Relaxed point defects in Bi2WO6 (Pca21)

Each is one defect in a periodic cell, named by the atoms that it adds and removes. Nearby atoms may have rearranged, and its site needn't be the most stable one. Unless it was free, the lattice is the bulk crystal's, which may come from another functional.

Ta in place of one W atom (Bi64O192TaW31, charge -1), relaxed in r2SCAN:
288
Lattice="-10.9602 0 10.9997 10.9602 0 10.9997 0 16.569 0" pbc="T T T"
Ta -0.02 12.431 0.114
O 0.457 10.572 0.474
O -0.443 14.29 0.535
O -1.304 8.296 1.44
O -1.449 0.025 1.5
O 1.302 16.558 1.499
O -1.172 3.799 1.561
O 1.581 12.778 1.587
O 1.492 4.469 1.865
O -1.263 12.087 1.891
Bi 0.143 9.582 2.596
Bi 2.615 1.255 2.714
Bi -2.612 7.028 2.656
Bi -0.142 15.271 2.65
W 0.024 4.137 2.857
W -2.732 12.428 2.874
W 2.781 12.433 2.874
O -0.43 5.916 3.222
O -3.186 10.651 3.242
O 2.326 10.65 3.225
O 0.406 2.355 3.298
O -2.346 14.215 3.299
O 3.158 14.214 3.318
O -4.186 8.282 4.202
O -1.451 8.292 4.201
O 1.311 8.277 4.192
O 4.05 8.292 4.202
O -1.311 0.007 4.251
O 4.185 0.003 4.261
O -1.561 3.807 4.315
O 3.918 3.804 4.314
O -4.311 12.758 4.341
O 1.182 12.756 4.324
O -4.05 16.559 4.261
O 1.45 16.561 4.261
O -4.225 4.478 4.615
O 1.254 4.477 4.614
O -1.491 12.096 4.625
O 4.012 12.096 4.632
Bi -0.129 7.029 5.396
Bi 5.352 7.014 5.414
Bi -2.873 9.554 5.412
Bi 2.606 9.552 5.402
Bi -5.357 1.27 5.469
Bi 0.124 1.257 5.451
Bi -2.61 15.298 5.457
Bi 2.867 15.299 5.466
W -2.762 4.139 5.609
W 2.718 4.136 5.608
W -5.523 12.428 5.631
W -0.023 12.43 5.615
W 5.48 12.434 5.63
O -3.145 2.357 6.045
O 2.339 2.356 6.048
O -2.308 5.914 5.989
O 3.174 5.912 5.984
O 5.92 10.645 5.99
O -5.058 10.651 5.998
O 0.431 10.653 5.992
O -5.892 14.221 6.049
O -0.401 14.212 6.051
O 5.087 14.216 6.057
O -6.788 8.294 6.947
O 4.175 8.286 6.947
O 6.916 8.276 6.944
O -6.917 0.006 7.006
O -1.435 0.003 7.012
O 4.05 0.007 7.014
O -4.052 8.277 6.954
O -1.308 8.294 6.952
O 1.433 8.278 6.951
O -4.176 16.567 7.007
O 1.306 16.56 7.013
O 6.787 16.559 7.006
O -6.653 3.796 7.063
O -1.172 3.799 7.064
O 4.309 3.8 7.062
O 7.043 12.748 7.095
O -3.92 12.772 7.076
O 1.566 12.767 7.071
O -3.988 4.468 7.368
O 1.492 4.469 7.367
O 6.974 4.473 7.366
O -6.74 12.114 7.38
O -1.251 12.099 7.372
O 4.233 12.095 7.375
Bi -2.867 1.269 8.214
Bi 2.616 1.268 8.216
Bi 8.095 1.262 8.223
Bi -8.09 7.018 8.167
Bi -2.614 7.014 8.16
Bi 2.871 7.011 8.157
Bi -5.365 9.562 8.165
Bi 0.129 9.559 8.159
Bi 5.616 9.566 8.155
Bi -5.613 15.286 8.21
Bi -0.125 15.297 8.215
Bi 5.367 15.296 8.222
W -5.456 4.135 8.357
W 0.024 4.137 8.359
W 5.505 4.139 8.356
W -8.236 12.445 8.372
W -2.719 12.432 8.364
W 2.765 12.429 8.363
W 8.278 12.415 8.385
O -5.912 5.911 8.725
O -0.432 5.914 8.729
O 5.049 5.917 8.727
O -8.639 10.639 8.703
O 7.767 10.626 8.7
O -3.174 10.655 8.731
O 2.306 10.651 8.73
O -5.074 2.354 8.804
O 0.407 2.358 8.806
O 5.888 2.361 8.801
O -7.781 14.234 8.776
O -2.33 14.214 8.806
O 3.148 14.21 8.806
O 8.626 14.225 8.779
O 9.658 0.011 9.745
O -6.917 8.285 9.69
O -4.176 8.284 9.703
O -1.437 8.288 9.703
O 1.302 8.279 9.703
O 4.04 8.288 9.705
O 6.783 8.279 9.694
O 9.524 8.296 9.69
O -9.523 16.558 9.749
O 6.918 16.565 9.748
O -6.783 0.007 9.754
O -1.302 0.005 9.762
O 4.175 0.003 9.762
O -7.043 3.803 9.813
O -1.562 3.805 9.816
O 3.918 3.807 9.815
O 9.399 3.805 9.813
O -9.72 12.782 9.773
O -4.291 12.766 9.825
O 1.179 12.763 9.819
O 6.651 12.762 9.82
O -4.04 16.563 9.764
O 1.436 16.563 9.762
O -9.706 4.478 10.114
O -4.227 4.475 10.116
O 1.253 4.477 10.117
O 6.735 4.479 10.114
O -6.956 12.095 10.118
O -1.485 12.091 10.118
O 3.985 12.09 10.122
O 9.41 12.075 10.079
Bi -5.617 7.023 10.909
Bi -0.131 7.009 10.911
Bi 5.356 7.02 10.911
Bi 10.828 7.021 10.908
Bi -8.389 9.582 10.898
Bi -2.872 9.559 10.91
Bi 2.611 9.557 10.911
Bi 8.096 9.582 10.88
Bi -8.098 15.277 10.936
Bi -10.835 1.265 10.961
Bi -5.358 1.265 10.965
Bi 0.125 1.274 10.965
Bi 5.614 1.263 10.963
Bi -2.616 15.295 10.965
Bi 2.866 15.293 10.965
Bi 8.383 15.264 10.952
W -8.243 4.136 11.107
W -2.763 4.136 11.109
W 2.718 4.138 11.109
W 8.198 4.139 11.107
W -5.499 12.431 11.112
W -0.022 12.431 11.112
W 5.454 12.432 11.11
O -8.624 2.355 11.542
O -3.145 2.356 11.547
O 2.334 2.357 11.547
O 7.815 2.358 11.543
O -7.784 5.911 11.483
O -2.305 5.913 11.486
O 3.175 5.913 11.487
O 8.655 5.915 11.482
O -5.043 10.654 11.487
O 0.434 10.653 11.487
O 5.912 10.653 11.482
O -5.883 14.215 11.543
O -0.405 14.213 11.547
O 5.07 14.213 11.547
O -9.514 8.255 12.439
O 4.174 8.29 12.45
O 6.916 8.287 12.446
O -1.438 0.004 12.513
O 4.037 0.002 12.512
O 6.774 -0.002 12.518
O -6.775 8.286 12.457
O -4.039 8.281 12.451
O -1.302 8.29 12.451
O 1.435 8.277 12.451
O -6.92 16.563 12.505
O -4.177 16.563 12.512
O 1.3 16.565 12.511
O -6.651 3.797 12.563
O -1.172 3.799 12.564
O 4.307 3.8 12.563
O -3.913 12.773 12.573
O 1.566 12.769 12.565
O 7.034 12.765 12.575
O -3.986 4.469 12.868
O 1.493 4.47 12.869
O 6.972 4.47 12.867
O -6.715 12.105 12.876
O -1.247 12.098 12.867
O 4.23 12.097 12.873
Bi -2.865 1.27 13.718
Bi 2.614 1.27 13.716
Bi 8.092 1.267 13.718
Bi -8.089 7.014 13.661
Bi -2.61 7.011 13.66
Bi 2.87 7.008 13.66
Bi -5.353 9.557 13.658
Bi 0.13 9.56 13.66
Bi 5.611 9.561 13.655
Bi -5.607 15.293 13.711
Bi -0.126 15.295 13.718
Bi 5.357 15.299 13.714
W -5.455 4.136 13.858
W 0.024 4.137 13.858
W 5.504 4.138 13.858
W -2.713 12.43 13.862
W 2.761 12.432 13.861
O -5.905 5.912 14.228
O -0.432 5.915 14.226
O 5.047 5.915 14.227
O -3.171 10.653 14.226
O 2.306 10.652 14.227
O -5.07 2.355 14.303
O 0.407 2.357 14.304
O 5.881 2.359 14.305
O -2.328 14.212 14.305
O 3.145 14.212 14.304
O -4.174 8.278 15.2
O -1.436 8.29 15.199
O 1.302 8.28 15.2
O 4.038 8.287 15.2
O -1.303 0.004 15.26
O 4.173 0.007 15.259
O -1.561 3.806 15.314
O 3.916 3.807 15.314
O -4.284 12.763 15.333
O 1.174 12.764 15.306
O -4.038 16.562 15.259
O 1.435 16.562 15.258
O -4.225 4.475 15.616
O 1.252 4.478 15.616
O -1.484 12.086 15.609
O 3.983 12.093 15.623
Bi -0.129 7.015 16.411
Bi 5.348 7.015 16.411
Bi -2.869 9.559 16.412
Bi 2.611 9.559 16.413
Bi -5.352 1.268 16.465
Bi 0.123 1.269 16.467
Bi -2.615 15.29 16.47
Bi 2.863 15.293 16.466
W -2.762 4.136 16.608
W 2.717 4.139 16.607
W -0.022 12.43 16.602
O -3.144 2.356 17.043
O 2.334 2.356 17.044
O -2.303 5.914 16.984
O 3.175 5.913 16.984
O 0.44 10.653 16.977
O -0.411 14.212 17.038
O -1.304 8.293 17.946
O 1.434 8.277 17.946
O -1.435 0.004 18.006
O 1.566 12.777 18.042
O 1.303 16.562 18.005
O -1.171 3.799 18.061
O -1.245 12.092 18.349
O 1.493 4.47 18.366
Bi 2.615 1.268 19.211
Bi -2.611 7.015 19.156
Bi 0.133 9.564 19.159
Bi -0.127 15.288 19.215
W 0.025 4.137 19.356
O -0.433 5.915 19.722
O 0.408 2.356 19.799
O 1.303 8.272 20.685

Fe in place of one Bi atom (Bi31FeO96W16, charge +1, atomic moments summing to 3.8 μB), loosely relaxed in r2SCAN:
144
Lattice="0 0 -10.9997 10.9602 0 -5.4998 0 -16.569 0" pbc="T T T"
W 10.953 -4.146 -16.378
O 10.53 -2.388 -15.925
O 9.648 -8.272 -15.026
O 9.698 -12.697 -14.887
O 9.382 -0.041 -14.837
O 9.674 -4.5 -14.66
Bi 8.085 -15.248 -13.777
Bi 8.337 -9.561 -13.833
Bi 10.768 -1.264 -13.814
W 5.457 -12.423 -13.621
W 10.938 -12.425 -13.642
W 8.252 -4.147 -13.618
O 10.554 -10.638 -13.26
O 5.863 -14.199 -13.193
O 4.974 -10.674 -13.197
O 7.791 -5.919 -13.248
O 8.714 -2.377 -13.156
O 6.958 -16.563 -12.255
O 4.033 -8.267 -12.277
O 6.778 -8.294 -12.274
O 9.53 -8.284 -12.275
O 4.251 -0.032 -12.282
O 9.698 -0.016 -12.174
O 3.892 -12.81 -12.112
O 9.454 -12.752 -12.117
O 6.733 -3.796 -12.11
O 6.794 -12.078 -11.929
O 4.072 -4.528 -11.914
O 9.547 -4.503 -11.91
Bi 5.601 -15.295 -11.075
Bi 10.843 -9.551 -11.058
Bi 5.343 -9.531 -11.054
Bi 2.598 -7.005 -11.062
Bi 8.102 -7.021 -11.065
Bi 2.943 -1.363 -11.138
Bi 8.357 -1.253 -10.999
W 2.652 -12.403 -10.883
W 8.199 -12.437 -10.87
W 5.485 -4.151 -10.867
O 1.971 -14.269 -10.682
O 7.788 -14.229 -10.47
O 3.135 -10.668 -10.532
O 0.428 -5.93 -10.492
O 5.95 -5.918 -10.475
O 5.037 -2.358 -10.473
O 8.687 -10.699 -10.429
O 10.559 -2.354 -10.416
O 1.055 -16.413 -9.812
O 6.753 -16.52 -9.503
O 1.403 -8.298 -9.535
O 4.149 -8.267 -9.526
O 6.91 -8.3 -9.525
O 9.645 -8.283 -9.53
O 3.942 -0.012 -9.53
O 9.507 -16.532 -9.405
O 4.133 -12.89 -9.398
O 1.533 -3.816 -9.381
O 7.002 -3.757 -9.366
O 9.732 -12.919 -9.315
O 1.459 -12.156 -9.152
O 6.84 -12.117 -9.218
O 4.202 -4.498 -9.166
O 9.67 -4.491 -9.169
Bi 2.458 -15.237 -8.494
Bi 8.069 -15.188 -8.34
Bi 8.34 -9.561 -8.315
Bi 2.843 -9.522 -8.284
Bi 0.111 -7.004 -8.315
Bi 5.614 -6.998 -8.323
Bi 5.333 -1.234 -8.318
Bi 10.894 -1.236 -8.322
W 5.412 -12.445 -8.172
W 2.768 -4.154 -8.129
W 8.254 -4.104 -8.12
W 10.944 -12.489 -8.047
O 10.551 -10.702 -7.886
O 4.997 -10.66 -7.835
O 0.345 -14.222 -7.724
O 5.888 -14.201 -7.729
O 2.308 -5.925 -7.741
O 7.777 -5.898 -7.746
O 3.191 -2.367 -7.723
O 8.713 -2.338 -7.716
O 1.459 -16.544 -6.917
O 4.231 -16.541 -6.78
O 7.037 -16.493 -6.753
O 1.31 -8.288 -6.778
O 4.03 -8.285 -6.774
O 6.767 -8.293 -6.775
O 9.522 -8.284 -6.797
O 3.944 -12.73 -6.646
O 9.375 -12.672 -6.631
O 1.25 -3.787 -6.612
O 6.738 -3.771 -6.614
O 10.024 -16.41 -6.478
O 1.255 -12.134 -6.39
O 6.704 -12.066 -6.445
O 4.071 -4.5 -6.433
O 9.536 -4.493 -6.43
Bi 0.162 -15.267 -5.61
Bi 5.624 -15.264 -5.574
Bi 5.347 -9.542 -5.56
Bi 2.603 -7.002 -5.559
Bi 8.072 -6.993 -5.59
Bi 2.884 -1.255 -5.644
Bi 10.816 -9.513 -5.535
Bi 8.442 -1.143 -5.502
W 2.701 -12.461 -5.38
W 8.128 -12.381 -5.384
W -0.001 -4.135 -5.364
W 5.485 -4.133 -5.383
O 2.401 -14.289 -5.052
O 8.582 -10.596 -5.002
O 0.463 -5.908 -4.983
O 5.954 -5.911 -4.994
O 5.039 -2.367 -4.96
O 7.752 -14.143 -4.921
O 3.09 -10.688 -4.941
O 1.31 -16.56 -4.095
O 6.767 -16.532 -4.023
O 1.421 -8.283 -4.028
O 4.168 -8.297 -4.024
O 6.895 -8.306 -4.038
O 4.068 -0.021 -4.026
O 4.24 -12.793 -3.884
O 1.544 -3.782 -3.868
O 7.014 -3.762 -3.862
O 6.873 -12.028 -3.658
O 4.206 -4.517 -3.674
O 1.44 -12.352 -3.601
Bi 2.725 -15.309 -2.911
Bi 2.84 -9.55 -2.802
Bi 0.108 -7.008 -2.818
Bi 5.603 -7.018 -2.821
Bi 5.419 -1.288 -2.831
W 2.781 -4.169 -2.631
O 2.312 -5.934 -2.253
O 3.246 -2.402 -2.184
O 0.36 -14.272 -1.834
O 1.625 -0.075 -1.438
O 1.287 -8.285 -1.271
O 1.255 -3.798 -1.114
O 1.252 -11.985 -0.919
Fe 0.567 -15.467 -0.37

Fe in place of one Bi atom (Bi31FeO96W16, charge +3, atomic moments summing to 1.9 μB), loosely relaxed in r2SCAN:
144
Lattice="0 0 -10.9997 10.9602 0 -5.4998 0 -16.569 0" pbc="T T T"
O 10.557 -2.404 -16.038
O 9.535 -0.001 -15.015
O 9.736 -12.834 -14.913
O 9.587 -4.42 -14.713
Bi 8.101 -15.308 -13.797
O 10.208 -6.938 -13.816
Bi 10.823 -1.281 -13.788
W 10.954 -12.464 -13.654
Bi 7.97 -9.779 -13.652
W 5.477 -12.445 -13.647
W 8.192 -4.124 -13.642
O 10.415 -10.712 -13.278
O 5.141 -10.61 -13.321
O 5.879 -14.198 -13.182
O 7.706 -5.882 -13.22
O 8.596 -2.335 -13.225
O 9.645 -16.559 -12.266
O 9.26 -8.496 -12.348
O 4.04 -8.288 -12.346
O 6.694 -8.316 -12.297
O 4.177 -0.013 -12.256
O 6.907 -0.012 -12.259
O 3.959 -12.667 -12.15
O 9.453 -12.834 -12.121
O 6.701 -3.762 -12.092
O 9.536 -4.453 -11.955
O 6.822 -12.048 -11.95
O 4.061 -4.562 -11.94
Bi 2.646 -6.977 -11.288
Bi 10.717 -9.586 -11.248
Bi 8.078 -7.021 -11.159
Bi 5.288 -9.558 -11.066
Bi 8.347 -1.291 -11.061
Bi 0.113 -15.334 -11.017
Bi 5.593 -15.317 -11.024
Bi 2.858 -1.278 -11.027
W 8.212 -12.464 -10.881
W 2.71 -12.425 -10.882
W 10.934 -4.152 -10.885
W 5.455 -4.149 -10.871
W 0.007 -4.2 -10.81
O 2.346 -14.196 -10.507
O 8.748 -10.678 -10.511
O 5.929 -5.924 -10.474
O 10.56 -2.372 -10.469
O 7.779 -14.209 -10.44
O 3.138 -10.629 -10.449
O 5.025 -2.398 -10.417
O 0.576 -5.914 -10.197
O 4.113 -8.28 -9.554
O 6.885 -8.304 -9.579
O 9.658 -8.294 -9.585
O 4.055 -16.563 -9.499
O 1.349 -8.27 -9.535
O 1.309 -0.022 -9.501
O 6.801 -0.014 -9.5
O 9.543 -0.014 -9.496
O 4.279 -12.759 -9.412
O 9.739 -12.792 -9.373
O 6.995 -3.809 -9.342
O 1.477 -3.678 -9.305
O 1.439 -12.107 -9.176
O 6.932 -12.038 -9.182
O 4.105 -4.505 -9.162
O 9.654 -4.508 -9.192
Fe 0.834 -7.039 -8.486
Bi 8.324 -9.547 -8.389
Bi 5.591 -7.002 -8.381
Bi 2.621 -15.318 -8.27
Bi 8.132 -15.324 -8.278
Bi 2.949 -9.656 -8.336
Bi 10.862 -1.288 -8.288
Bi 5.388 -1.245 -8.275
W 5.508 -12.435 -8.149
W 8.25 -4.166 -8.12
W 2.739 -4.026 -8.097
O 2.105 -5.961 -7.907
O 4.969 -10.622 -7.797
O 10.565 -10.607 -7.786
O 0.411 -14.236 -7.706
O 5.923 -14.184 -7.726
O 7.776 -5.962 -7.739
O 3.171 -2.306 -7.749
O 8.685 -2.428 -7.644
O 1.182 -8.069 -7.007
O 3.958 -8.317 -6.801
O 6.738 -8.268 -6.812
O 1.426 -0.02 -6.757
O 6.921 -0.013 -6.755
O 9.659 -0.016 -6.752
O 4.165 -16.542 -6.747
O 3.974 -12.772 -6.66
O 9.493 -8.318 -6.715
O 9.464 -12.68 -6.638
O 1.303 -3.84 -6.574
O 6.706 -3.844 -6.619
O 1.292 -12.077 -6.453
O 4.001 -4.553 -6.47
O 6.781 -12 -6.448
O 9.608 -4.646 -6.418
Bi 10.848 -9.723 -5.823
Bi 8.031 -6.948 -5.667
Bi 0.121 -15.293 -5.559
Bi 5.334 -9.575 -5.636
Bi 2.603 -7.01 -5.582
Bi 5.619 -15.289 -5.542
Bi 8.351 -1.298 -5.537
Bi 2.854 -1.224 -5.484
W 2.716 -12.442 -5.419
W 8.2 -12.399 -5.391
W 5.432 -4.157 -5.399
O 2.327 -14.212 -4.984
O 7.799 -14.184 -5.028
O 3.195 -10.656 -5.05
O 5.923 -5.958 -5.04
O 0.435 -5.931 -4.978
O 5.036 -2.389 -5.008
O 8.683 -10.632 -4.913
O 1.48 -8.294 -4.151
O 4.212 -8.254 -4.107
O 4.059 -16.562 -3.992
O 7.068 -8.305 -3.983
O 1.336 -0.017 -4.003
O 6.784 -0.002 -4.006
O 4.249 -12.769 -3.901
O 6.913 -3.81 -3.869
O 1.477 -3.815 -3.826
O 1.452 -12.099 -3.687
O 6.931 -12.123 -3.681
O 4.155 -4.507 -3.708
Bi 2.902 -9.569 -2.935
Bi 0.131 -7.021 -2.939
Bi 5.63 -6.995 -2.875
Bi 2.637 -15.311 -2.773
Bi 5.386 -1.269 -2.778
W 0.033 -12.461 -2.645
W 2.752 -4.155 -2.626
O 2.335 -6 -2.318
O 0.43 -14.199 -2.199
O 3.158 -2.402 -2.183
O 1.309 -8.362 -1.354
O 1.438 -0.013 -1.256
O 1.305 -3.959 -1.041
O 1.277 -12.027 -0.918

Fe in place of one Bi atom (Bi31FeO96W16, charge -3, atomic moments summing to 2.1 μB), relaxed in r2SCAN:
144
Lattice="0 0 -10.9997 10.9602 0 -5.4998 0 -16.569 0" pbc="T T T"
W 10.957 -4.136 -16.349
O 10.547 -2.353 -15.953
O 9.584 -16.536 -15.034
O 9.66 -8.27 -15.035
O 9.682 -12.73 -14.875
O 9.627 -4.476 -14.724
Bi 8.122 -15.261 -13.847
Bi 8.361 -9.561 -13.837
Bi 10.842 -1.272 -13.756
W 5.488 -12.427 -13.604
W 10.954 -12.419 -13.612
W 8.229 -4.145 -13.599
O 10.554 -10.608 -13.268
O 7.799 -5.942 -13.257
O 5.924 -14.221 -13.246
O 5.043 -10.629 -13.241
O 8.625 -2.343 -13.214
O 9.661 -16.551 -12.255
O 6.94 -16.547 -12.255
O 4.037 -8.288 -12.278
O 6.776 -8.298 -12.28
O 9.519 -8.272 -12.283
O 4.204 -16.548 -12.238
O 3.993 -12.781 -12.125
O 9.451 -12.708 -12.141
O 6.716 -3.828 -12.143
O 6.796 -12.102 -11.972
O 4.066 -4.463 -11.962
O 9.55 -4.474 -11.969
Bi 5.634 -15.271 -11.054
Bi 5.34 -9.591 -11.087
Bi 10.827 -9.562 -11.089
Bi 2.614 -7.01 -11.074
Bi 8.078 -7.012 -11.075
Bi 2.901 -1.29 -11.074
Bi 8.343 -1.255 -11.056
Fe 0.095 -16.013 -10.967
W 2.716 -12.465 -10.863
W 8.21 -12.403 -10.845
W 5.477 -4.137 -10.849
W 10.952 -4.132 -10.849
O 2.355 -14.23 -10.46
O 7.839 -14.207 -10.456
O 3.167 -10.65 -10.503
O 8.599 -10.584 -10.528
O 0.431 -5.938 -10.508
O 5.893 -5.939 -10.503
O 5.101 -2.328 -10.481
O 10.559 -2.331 -10.489
O 4.052 -16.527 -9.51
O 6.79 -16.549 -9.495
O 9.519 -16.547 -9.5
O 1.452 -8.285 -9.529
O 4.183 -8.292 -9.53
O 6.923 -8.288 -9.523
O 9.664 -8.268 -9.533
O 1.306 -0.035 -9.488
O 4.221 -12.759 -9.357
O 9.684 -12.664 -9.394
O 1.498 -3.818 -9.381
O 6.979 -3.823 -9.388
O 1.379 -12.11 -9.257
O 6.862 -12.09 -9.232
O 4.151 -4.441 -9.222
O 9.629 -4.45 -9.224
Bi 2.566 -15.248 -8.374
Bi 8.12 -15.277 -8.279
Bi 2.871 -9.586 -8.349
Bi 8.374 -9.571 -8.332
Bi 0.134 -7.004 -8.342
Bi 5.61 -7.018 -8.325
Bi 10.831 -1.266 -8.297
Bi 5.344 -1.238 -8.3
W 5.48 -12.426 -8.091
W 2.751 -4.129 -8.096
W 8.224 -4.142 -8.099
O 5.044 -10.624 -7.75
O 2.334 -5.936 -7.755
O 7.806 -5.941 -7.759
O 0.386 -14.207 -7.699
O 5.905 -14.219 -7.704
O 10.544 -10.586 -7.74
O 3.138 -2.33 -7.715
O 8.599 -2.341 -7.708
O 6.914 -16.562 -6.752
O 1.294 -8.287 -6.777
O 4.039 -8.283 -6.784
O 6.78 -8.289 -6.775
O 9.52 -8.261 -6.782
O 1.424 -16.563 -6.741
O 9.649 -16.56 -6.745
O 4.183 -16.545 -6.745
O 9.46 -12.732 -6.655
O 3.989 -12.756 -6.614
O 1.234 -3.82 -6.642
O 6.713 -3.832 -6.64
O 1.346 -12.079 -6.503
O 6.813 -12.081 -6.478
O 4.065 -4.455 -6.466
O 9.557 -4.467 -6.475
Bi 5.342 -9.575 -5.582
Bi 10.825 -9.585 -5.621
Bi 2.611 -7.003 -5.59
Bi 8.086 -7.004 -5.574
Bi 8.333 -1.273 -5.57
Bi 0.135 -15.27 -5.537
Bi 5.594 -15.272 -5.55
Bi 2.872 -1.239 -5.54
W 8.228 -12.42 -5.367
W 2.717 -12.417 -5.346
W 5.472 -4.137 -5.345
O 2.299 -14.201 -4.952
O 7.787 -14.202 -4.97
O 3.181 -10.615 -5.014
O 8.642 -10.612 -5.022
O 0.434 -5.927 -4.993
O 5.893 -5.938 -4.999
O 5.092 -2.333 -4.968
O 6.806 -16.558 -4.012
O 4.036 -16.534 -3.988
O 1.44 -8.287 -4.033
O 4.182 -8.283 -4.026
O 6.921 -8.287 -4.024
O 1.293 -0.005 -4.006
O 4.217 -12.746 -3.866
O 1.498 -3.796 -3.878
O 6.982 -3.82 -3.886
O 1.383 -12.028 -3.767
O 6.866 -12.069 -3.736
O 4.144 -4.46 -3.727
Bi 2.861 -9.574 -2.838
Bi 0.135 -6.999 -2.831
Bi 5.607 -7.012 -2.823
Bi 5.352 -1.245 -2.809
Bi 2.529 -15.287 -2.721
W 0.011 -12.434 -2.614
W 2.75 -4.135 -2.598
O 0.406 -14.21 -2.399
O 2.328 -5.933 -2.257
O 3.185 -2.342 -2.217
O 1.305 -8.285 -1.285
O 1.454 -0.088 -1.288
O 1.244 -3.802 -1.138
O 1.345 -12.114 -1.021

Fe in place of one Bi atom (Bi31FeO96W16, charge -2, atomic moments summing to 1 μB), loosely relaxed in r2SCAN:
144
Lattice="0 0 -10.9997 10.9602 0 -5.4998 0 -16.569 0" pbc="T T T"
W 10.951 -4.154 -16.359
O 10.547 -2.383 -15.93
O 9.65 -8.301 -15.023
O 9.427 -16.553 -14.873
O 9.632 -12.663 -14.862
O 9.659 -4.501 -14.664
Bi 8.082 -15.224 -13.799
Bi 8.341 -9.61 -13.845
Bi 5.6 -7.042 -13.807
Bi 10.836 -1.197 -13.834
W 5.447 -12.435 -13.557
W 10.912 -12.417 -13.577
W 8.245 -4.141 -13.605
O 5.829 -14.254 -13.239
O 5.02 -10.628 -13.211
O 10.559 -10.594 -13.247
O 7.777 -5.92 -13.242
O 8.693 -2.383 -13.148
O 6.956 -16.561 -12.256
O 4.026 -8.294 -12.268
O 6.767 -8.31 -12.261
O 9.517 -8.301 -12.269
O 4.237 -0.012 -12.256
O 9.708 -16.559 -12.182
O 3.927 -12.769 -12.128
O 9.459 -12.716 -12.118
O 6.735 -3.801 -12.089
O 6.819 -12.141 -12.004
O 4.067 -4.512 -11.91
O 9.552 -4.527 -11.92
Bi 5.632 -15.265 -11.072
Bi 5.336 -9.592 -11.071
Bi 10.826 -9.604 -11.072
Bi 8.093 -7.045 -11.056
Bi 2.917 -1.296 -11.074
Bi 2.593 -7.046 -11.05
Bi 8.382 -1.233 -11.005
W 5.477 -4.146 -10.851
W 10.952 -4.141 -10.857
W 2.678 -12.419 -10.827
W 8.198 -12.446 -10.8
O 2.023 -14.278 -10.656
O 7.817 -14.281 -10.504
O 3.122 -10.638 -10.518
O 8.638 -10.645 -10.462
O 0.428 -5.936 -10.48
O 5.936 -5.919 -10.464
O 5.048 -2.361 -10.454
O 10.538 -2.375 -10.449
O 1.149 -16.471 -9.744
O 3.978 -16.557 -9.509
O 6.765 -16.517 -9.496
O 1.419 -8.318 -9.516
O 4.156 -8.293 -9.521
O 6.916 -8.31 -9.514
O 9.649 -8.299 -9.525
O 9.511 -16.527 -9.42
O 4.099 -12.861 -9.395
O 1.52 -3.818 -9.358
O 9.647 -12.845 -9.315
O 6.783 -12.163 -9.304
O 1.344 -12.141 -9.258
O 6.993 -3.769 -9.347
O 4.192 -4.492 -9.157
O 9.658 -4.501 -9.167
Bi 2.449 -15.191 -8.512
Bi 8.1 -15.177 -8.335
Bi 2.853 -9.583 -8.306
Bi 8.356 -9.619 -8.331
Bi 0.105 -7.047 -8.308
Bi 5.609 -7.033 -8.313
Bi 5.357 -1.201 -8.293
Bi 10.883 -1.172 -8.244
W 5.407 -12.453 -8.095
W 2.763 -4.155 -8.107
W 8.248 -4.117 -8.105
W 10.932 -12.494 -8
O 0.33 -14.249 -7.758
O 5.04 -10.626 -7.831
O 10.547 -10.65 -7.832
O 5.861 -14.246 -7.747
O 2.314 -5.931 -7.732
O 7.774 -5.905 -7.731
O 3.178 -2.369 -7.697
O 8.702 -2.352 -7.709
O 1.466 -16.527 -6.872
O 7.024 -16.49 -6.759
O 1.295 -8.309 -6.762
O 4.02 -8.31 -6.77
O 6.753 -8.307 -6.757
O 9.508 -8.306 -6.79
O 4.25 -16.556 -6.739
O 9.953 -16.443 -6.582
O 3.957 -12.7 -6.65
O 9.413 -12.648 -6.617
O 1.259 -3.807 -6.595
O 6.737 -3.775 -6.594
O 1.306 -12.155 -6.49
O 6.762 -12.118 -6.522
O 4.073 -4.504 -6.422
O 9.538 -4.497 -6.422
Bi 0.17 -15.234 -5.606
Bi 5.638 -15.244 -5.577
Bi 5.336 -9.597 -5.579
Bi 10.803 -9.607 -5.599
Bi 8.075 -7.036 -5.571
Bi 2.879 -1.224 -5.612
Bi 2.597 -7.034 -5.548
Bi 8.472 -1.12 -5.531
W 5.481 -4.133 -5.361
W 2.704 -12.456 -5.32
W 8.149 -12.395 -5.325
O 2.423 -14.311 -5.056
O 3.074 -10.641 -4.969
O 8.556 -10.566 -5.013
O 0.456 -5.925 -4.964
O 5.948 -5.911 -4.975
O 7.786 -14.198 -4.949
O 5.027 -2.37 -4.943
O 1.301 -16.53 -4.055
O 4.049 -16.563 -3.994
O 6.764 -16.525 -4.012
O 1.432 -8.304 -4.011
O 4.174 -8.319 -4.02
O 6.899 -8.318 -4.02
O 4.184 -12.748 -3.867
O 1.526 -3.792 -3.857
O 6.799 -12.08 -3.758
O 6.996 -3.763 -3.844
O 1.343 -12.328 -3.737
O 4.193 -4.51 -3.66
Bi 2.692 -15.251 -2.897
Bi 2.852 -9.604 -2.812
Bi 0.115 -7.03 -2.816
Bi 5.409 -1.247 -2.806
W 2.767 -4.158 -2.615
O 2.308 -5.933 -2.241
O 3.203 -2.389 -2.182
O 0.342 -14.271 -1.921
O 1.577 -0.034 -1.372
O 1.282 -8.313 -1.262
O 1.254 -3.814 -1.097
O 1.32 -12.011 -1.015
Fe 0.56 -15.424 -0.348
